Relaxed structures: BaSc4Al5

In BaSc4Al5, one Al atom in 20 (site 3 of 3) was replaced by Zn, Ga or Sn. All runs used one cell of 40 atoms, in which the atoms and the lattice relaxed.

BaSc4Al5 (P4/mmm), relaxed in r2SCAN:
{"group": "P4/mmm", "cell": {"a": 3.497, "c": 17.742}, "sites": [["Al", "1d", 0.5, 0.5, 0.5], ["Al", "2h", 0.5, 0.5, 0.1421], ["Al", "2h", 0.5, 0.5, 0.3179], ["Ba", "1a", 0, 0, 0], ["Sc", "2g", 0, 0, 0.2268], ["Sc", "2g", 0, 0, 0.4091]]}

BaSc4Al5 (P4/mmm), relaxed in PBEsol:
{"group": "P4/mmm", "cell": {"a": 3.454, "c": 17.609}, "sites": [["Al", "1d", 0.5, 0.5, 0.5], ["Al", "2h", 0.5, 0.5, 0.1394], ["Al", "2h", 0.5, 0.5, 0.3172], ["Ba", "1a", 0, 0, 0], ["Sc", "2g", 0, 0, 0.2255], ["Sc", "2g", 0, 0, 0.4087]]}

BaSc4Al5 (P4/mmm), relaxed in HSE06:
{"group": "P4/mmm", "cell": {"a": 3.493, "c": 17.725}, "sites": [["Al", "1d", 0.5, 0.5, 0.5], ["Al", "2h", 0.5, 0.5, 0.1405], ["Al", "2h", 0.5, 0.5, 0.3172], ["Ba", "1a", 0, 0, 0], ["Sc", "2g", 0, 0, 0.2255], ["Sc", "2g", 0, 0, 0.4088]]}

Zn substituting for Al (site 3 of 3) in BaSc4Al5 (P4/mmm), 1 in 20, relaxed in r2SCAN:
{"group": "I4mm", "cell": {"a": 6.974, "c": 35.632}, "sites": [["Al", "2a", 0, 0, 0.0916], ["Al", "2a", 0, 0, 0.1784], ["Al", "2a", 0, 0, 0.319], ["Al", "2a", 0, 0, 0.5005], ["Al", "2a", 0, 0, 0.5904], ["Al", "2a", 0, 0, 0.6794], ["Al", "2a", 0, 0, 0.8229], ["Al", "2a", 0, 0, 0.9083], ["Al", "2a", 0, 0, 0.9991], ["Al", "4b", 0, 0.5, 0.091], ["Al", "4b", 0, 0.5, 0.179], ["Al", "4b", 0, 0.5, 0.3212], ["Al", "4b", 0, 0.5, 0.4091], ["Al", "4b", 0, 0.5, 0.4999], ["Ba", "8c", 0.2493, 0.2493, 0.7498], ["Sc", "8c", 0.245, 0.245, 0.3639], ["Sc", "8c", 0.2479, 0.2479, 0.4543], ["Sc", "8c", 0.2488, 0.2488, 0.0454], ["Sc", "8c", 0.2489, 0.2489, 0.6365], ["Zn", "2a", 0, 0, 0.4102]]}

Zn substituting for Al (site 3 of 3) in BaSc4Al5 (P4/mmm), 1 in 20, relaxed in PBEsol:
{"group": "I4mm", "cell": {"a": 6.885, "c": 35.38}, "sites": [["Al", "2a", 0, 0, 0.0918], ["Al", "2a", 0, 0, 0.1798], ["Al", "2a", 0, 0, 0.3179], ["Al", "2a", 0, 0, 0.5004], ["Al", "2a", 0, 0, 0.5907], ["Al", "2a", 0, 0, 0.6806], ["Al", "2a", 0, 0, 0.8217], ["Al", "2a", 0, 0, 0.908], ["Al", "2a", 0, 0, 0.9991], ["Al", "4b", 0, 0.5, 0.0912], ["Al", "4b", 0, 0.5, 0.1803], ["Al", "4b", 0, 0.5, 0.3199], ["Al", "4b", 0, 0.5, 0.4088], ["Al", "4b", 0, 0.5, 0.4998], ["Ba", "8c", 0.249, 0.249, 0.7499], ["Sc", "8c", 0.2448, 0.2448, 0.3634], ["Sc", "8c", 0.2478, 0.2478, 0.4541], ["Sc", "8c", 0.249, 0.249, 0.0456], ["Sc", "8c", 0.2491, 0.2491, 0.6371], ["Zn", "2a", 0, 0, 0.41]]}

Zn substituting for Al (site 3 of 3) in BaSc4Al5 (P4/mmm), 1 in 20, relaxed in HSE06:
{"group": "I4mm", "cell": {"a": 6.969, "c": 35.588}, "sites": [["Al", "2a", 0, 0, 0.0919], ["Al", "2a", 0, 0, 0.1791], ["Al", "2a", 0, 0, 0.3184], ["Al", "2a", 0, 0, 0.5003], ["Al", "2a", 0, 0, 0.591], ["Al", "2a", 0, 0, 0.6802], ["Al", "2a", 0, 0, 0.8219], ["Al", "2a", 0, 0, 0.9079], ["Al", "2a", 0, 0, 0.9995], ["Al", "4b", 0, 0.5, 0.0914], ["Al", "4b", 0, 0.5, 0.1797], ["Al", "4b", 0, 0.5, 0.3203], ["Al", "4b", 0, 0.5, 0.4087], ["Al", "4b", 0, 0.5, 0.5], ["Ba", "8c", 0.2495, 0.2495, 0.7498], ["Sc", "8c", 0.2458, 0.2458, 0.3631], ["Sc", "8c", 0.2486, 0.2486, 0.4542], ["Sc", "8c", 0.249, 0.249, 0.6372], ["Sc", "8c", 0.2492, 0.2492, 0.0457], ["Zn", "2a", 0, 0, 0.4097]]}

Ga substituting for Al (site 3 of 3) in BaSc4Al5 (P4/mmm), 1 in 20, relaxed in r2SCAN:
{"group": "I4mm", "cell": {"a": 6.987, "c": 35.518}, "sites": [["Al", "2a", 0, 0, 0.0917], ["Al", "2a", 0, 0, 0.1783], ["Al", "2a", 0, 0, 0.3188], ["Al", "2a", 0, 0, 0.5013], ["Al", "2a", 0, 0, 0.5901], ["Al", "2a", 0, 0, 0.6795], ["Al", "2a", 0, 0, 0.8228], ["Al", "2a", 0, 0, 0.9085], ["Al", "2a", 0, 0, 0.999], ["Al", "4b", 0, 0.5, 0.0909], ["Al", "4b", 0, 0.5, 0.179], ["Al", "4b", 0, 0.5, 0.3213], ["Al", "4b", 0, 0.5, 0.409], ["Al", "4b", 0, 0.5, 0.4998], ["Ba", "8c", 0.2493, 0.2493, 0.75], ["Ga", "2a", 0, 0, 0.4099], ["Sc", "8c", 0.2459, 0.2459, 0.3638], ["Sc", "8c", 0.2481, 0.2481, 0.4544], ["Sc", "8c", 0.2483, 0.2483, 0.0453], ["Sc", "8c", 0.2487, 0.2487, 0.6365]]}

Ga substituting for Al (site 3 of 3) in BaSc4Al5 (P4/mmm), 1 in 20, relaxed in PBEsol:
{"group": "I4mm", "cell": {"a": 6.9, "c": 35.249}, "sites": [["Al", "2a", 0, 0, 0.0919], ["Al", "2a", 0, 0, 0.1798], ["Al", "2a", 0, 0, 0.3176], ["Al", "2a", 0, 0, 0.501], ["Al", "2a", 0, 0, 0.5906], ["Al", "2a", 0, 0, 0.6807], ["Al", "2a", 0, 0, 0.8215], ["Al", "2a", 0, 0, 0.9081], ["Al", "2a", 0, 0, 0.9991], ["Al", "4b", 0, 0.5, 0.0913], ["Al", "4b", 0, 0.5, 0.1803], ["Al", "4b", 0, 0.5, 0.32], ["Al", "4b", 0, 0.5, 0.4087], ["Al", "4b", 0, 0.5, 0.4998], ["Ba", "8c", 0.249, 0.249, 0.75], ["Ga", "2a", 0, 0, 0.4096], ["Sc", "8c", 0.2458, 0.2458, 0.3632], ["Sc", "8c", 0.2482, 0.2482, 0.4541], ["Sc", "8c", 0.2486, 0.2486, 0.0455], ["Sc", "8c", 0.2489, 0.2489, 0.6371]]}

Ga substituting for Al (site 3 of 3) in BaSc4Al5 (P4/mmm), 1 in 20, relaxed in HSE06:
{"group": "I4mm", "cell": {"a": 6.979, "c": 35.482}, "sites": [["Al", "2a", 0, 0, 0.092], ["Al", "2a", 0, 0, 0.179], ["Al", "2a", 0, 0, 0.3179], ["Al", "2a", 0, 0, 0.5009], ["Al", "2a", 0, 0, 0.5907], ["Al", "2a", 0, 0, 0.6803], ["Al", "2a", 0, 0, 0.822], ["Al", "2a", 0, 0, 0.908], ["Al", "2a", 0, 0, 0.9993], ["Al", "4b", 0, 0.5, 0.0913], ["Al", "4b", 0, 0.5, 0.1798], ["Al", "4b", 0, 0.5, 0.3205], ["Al", "4b", 0, 0.5, 0.4086], ["Al", "4b", 0, 0.5, 0.4999], ["Ba", "8c", 0.2493, 0.2493, 0.75], ["Ga", "2a", 0, 0, 0.4096], ["Sc", "8c", 0.246, 0.246, 0.3631], ["Sc", "8c", 0.2487, 0.2487, 0.0455], ["Sc", "8c", 0.2488, 0.2488, 0.4542], ["Sc", "8c", 0.2488, 0.2488, 0.6371]]}

Sn substituting for Al (site 3 of 3) in BaSc4Al5 (P4/mmm), 1 in 20, relaxed in r2SCAN:
{"group": "I4mm", "cell": {"a": 7.031, "c": 35.457}, "sites": [["Al", "2a", 0, 0, 0.0015], ["Al", "2a", 0, 0, 0.0912], ["Al", "2a", 0, 0, 0.1785], ["Al", "2a", 0, 0, 0.3188], ["Al", "2a", 0, 0, 0.5015], ["Al", "2a", 0, 0, 0.5912], ["Al", "2a", 0, 0, 0.6787], ["Al", "2a", 0, 0, 0.8205], ["Al", "2a", 0, 0, 0.9084], ["Al", "4b", 0, 0.5, 0.0005], ["Al", "4b", 0, 0.5, 0.0913], ["Al", "4b", 0, 0.5, 0.1787], ["Al", "4b", 0, 0.5, 0.3208], ["Al", "4b", 0, 0.5, 0.4089], ["Ba", "8c", 0.2496, 0.2496, 0.7495], ["Sc", "8c", 0.246, 0.246, 0.9554], ["Sc", "8c", 0.2482, 0.2482, 0.8626], ["Sc", "8c", 0.2499, 0.2499, 0.6366], ["Sc", "8c", 0.25, 0.25, 0.0458], ["Sn", "2a", 0, 0, 0.4097]]}

Sn substituting for Al (site 3 of 3) in BaSc4Al5 (P4/mmm), 1 in 20, relaxed in PBEsol:
{"group": "I4mm", "cell": {"a": 6.942, "c": 35.185}, "sites": [["Al", "2a", 0, 0, 0.0014], ["Al", "2a", 0, 0, 0.0916], ["Al", "2a", 0, 0, 0.1799], ["Al", "2a", 0, 0, 0.3178], ["Al", "2a", 0, 0, 0.5015], ["Al", "2a", 0, 0, 0.5916], ["Al", "2a", 0, 0, 0.6801], ["Al", "2a", 0, 0, 0.8187], ["Al", "2a", 0, 0, 0.9083], ["Al", "4b", 0, 0.5, 0.0005], ["Al", "4b", 0, 0.5, 0.0917], ["Al", "4b", 0, 0.5, 0.1801], ["Al", "4b", 0, 0.5, 0.3194], ["Al", "4b", 0, 0.5, 0.4085], ["Ba", "8c", 0.2497, 0.2497, 0.7496], ["Sc", "8c", 0.2464, 0.2464, 0.9552], ["Sc", "8c", 0.2475, 0.2475, 0.8619], ["Sc", "8c", 0.2499, 0.2499, 0.6372], ["Sc", "8c", 0.2499, 0.2499, 0.0461], ["Sn", "2a", 0, 0, 0.4089]]}

Sn substituting for Al (site 3 of 3) in BaSc4Al5 (P4/mmm), 1 in 20, relaxed in HSE06:
{"group": "I4mm", "cell": {"a": 7.021, "c": 35.429}, "sites": [["Al", "2a", 0, 0, 0.0014], ["Al", "2a", 0, 0, 0.0917], ["Al", "2a", 0, 0, 0.1792], ["Al", "2a", 0, 0, 0.3178], ["Al", "2a", 0, 0, 0.5014], ["Al", "2a", 0, 0, 0.5915], ["Al", "2a", 0, 0, 0.6796], ["Al", "2a", 0, 0, 0.8196], ["Al", "2a", 0, 0, 0.908], ["Al", "4b", 0, 0.5, 0.0005], ["Al", "4b", 0, 0.5, 0.0917], ["Al", "4b", 0, 0.5, 0.1797], ["Al", "4b", 0, 0.5, 0.32], ["Al", "4b", 0, 0.5, 0.4085], ["Ba", "8c", 0.2495, 0.2495, 0.7496], ["Sc", "8c", 0.246, 0.246, 0.9552], ["Sc", "8c", 0.2483, 0.2483, 0.8619], ["Sc", "8c", 0.2497, 0.2497, 0.6372], ["Sc", "8c", 0.25, 0.25, 0.046], ["Sn", "2a", 0, 0, 0.4093]]}
